Relaxed crystal structures

CsSr(N3)3 (C2/c), relaxed in r2SCAN:
{"group": "C2/c", "cell": {"a": 9.163, "b": 10.192, "c": 9.039, "beta": 120.05}, "sites": [["Cs", "4e", 0, 0.2971, 0.25], ["Sr", "4e", 0, 0.7393, 0.25], ["N", "4a", 0, 0, 0], ["N", "8f", 0.0602, 0.104, 0.5484], ["N", "8f", 0.1741, 0.4151, 0.6517], ["N", "8f", 0.1964, 0.4853, 0.1021], ["N", "8f", 0.2183, 0.3842, 0.0532]]}

SrP2N4 (Ama2), relaxed in r2SCAN:
{"group": "Ama2", "cell": {"a": 8.184, "b": 8.396, "c": 4.981}, "sites": [["Sr", "4b", 0.25, 1.0066, 0.103], ["P", "8c", 0.0585, 0.1667, 0.5869], ["N", "4a", 0, 0, 0.447], ["N", "4b", 0.25, 0.1643, 0.6772], ["N", "8c", 0.9546, 0.193, 0.8616]]}

SrP2N4 (Imm2), relaxed in r2SCAN:
{"group": "Imm2", "cell": {"a": 8.296, "b": 8.549, "c": 4.94}, "sites": [["Sr", "2a", 0, 0, 0.13], ["Sr", "2b", 0, 0.5, 0.6165], ["P", "8e", 0.186, 0.1708, 0.6208], ["N", "4c", 0.2301, 0, 0.4875], ["N", "4d", 0, 0.183, 0.7297], ["N", "8e", 0.297, 0.196, 0.8879]]}

SrGe4N6 (Cm), relaxed in r2SCAN:
{"group": "Cm", "cell": {"a": 5.927, "b": 9.902, "c": 5.123, "beta": 90.22}, "sites": [["Sr", "2a", 0.665, 0, 0.225], ["Ge", "4b", 0.1849, 0.1684, 0.259], ["Ge", "4b", 0.8927, 0.1733, 0.7528], ["N", "4b", 0.1583, 0.2291, 0.5964], ["N", "4b", 0.909, 0.2214, 0.1064], ["N", "2a", 0.2533, 0, 0.1797], ["N", "2a", 0.8051, 0, 0.7069]]}

SrP2N4 (I-4), relaxed in r2SCAN:
{"group": "I-4", "cell": {"a": 5.089, "c": 6.989}, "sites": [["Sr", "2b", 0, 0, 0.5], ["P", "2a", 0, 0, 0], ["P", "2c", 0, 0.5, 0.25], ["N", "8g", 0.1035, 0.2449, 0.1308]]}

Sr2Ge5N8 (P1), relaxed in r2SCAN:
{"group": "P1", "cell": {"a": 5.122, "b": 5.916, "c": 8.153, "alpha": 68.21, "beta": 107.27, "gamma": 90.17}, "sites": [["Sr", "1a", 0.395, 0.941, 0.324], ["Sr", "1a", 0.1068, 0.7751, 0.6578], ["Ge", "1a", 0.2049, 0.1907, 0.8811], ["Ge", "1a", 0.7157, 0.902, 0.8816], ["Ge", "1a", 0.3315, 0.5796, 0.1059], ["Ge", "1a", 0.7982, 0.3001, 0.0885], ["Ge", "1a", 0.7481, 0.2745, 0.4907], ["N", "1a", 0.5847, 0.1161, 0.9668], ["N", "1a", 0.098, 0.8759, 0.9782], ["N", "1a", 0.5807, 0.6046, -0.0247], ["N", "1a", 0.129, 0.345, 0.0331], ["N", "1a", 0.4718, 0.5237, 0.346], ["N", "1a", 0.8571, 0.1349, 0.3377], ["N", "1a", 0.0249, 0.3688, 0.6429], ["N", "1a", 0.6247, 0.9797, 0.6325]]}

SrP2N4 (C2), relaxed in r2SCAN:
{"group": "C2", "cell": {"a": 4.914, "b": 8.539, "c": 8.226, "beta": 90.97}, "sites": [["Sr", "2a", 0, 0, 0], ["Sr", "2b", 0, 0.0069, 0.5], ["P", "4c", 0.4796, 0.163, 0.3087], ["P", "4c", 0.4806, 0.8303, 0.1908], ["N", "2b", 0, 0.7108, 0.5], ["N", "2a", 0, 0.3826, 0], ["N", "4c", 0.5771, -0.0191, 0.2979], ["N", "4c", 0.1632, 0.1775, 0.2435], ["N", "4c", 0.1604, 0.7862, 0.2081]]}

SrP2N4 (Ima2), relaxed in r2SCAN:
{"group": "Ima2", "cell": {"a": 8.134, "b": 8.518, "c": 4.998}, "sites": [["Sr", "4b", 0.25, 0.9781, 0.64], ["P", "8c", 0.0546, 0.1679, 0.1257], ["N", "4a", 0, 0, 0.0011], ["N", "4b", 0.25, 0.1739, 0.1397], ["N", "8c", -0.0192, 0.1947, 0.4265]]}

SrP2N4 (Cm), relaxed in r2SCAN:
{"group": "Cm", "cell": {"a": 9.811, "b": 8.119, "c": 4.997, "beta": 119.71}, "sites": [["Sr", "2a", 0, 0, 0], ["Sr", "2a", 0.4421, 0, 0.9862], ["P", "4b", 0.1332, 0.3096, 0.6738], ["P", "4b", 0.2988, 0.3026, 0.3339], ["N", "2a", 0.6703, 0, 0.7137], ["N", "2a", 0.8276, 0, 0.3505], ["N", "4b", 0.153, 0.2425, 0.387], ["N", "4b", 0.26, 0.2227, 0.0016], ["N", "4b", 0.457, 0.2232, 0.6137]]}
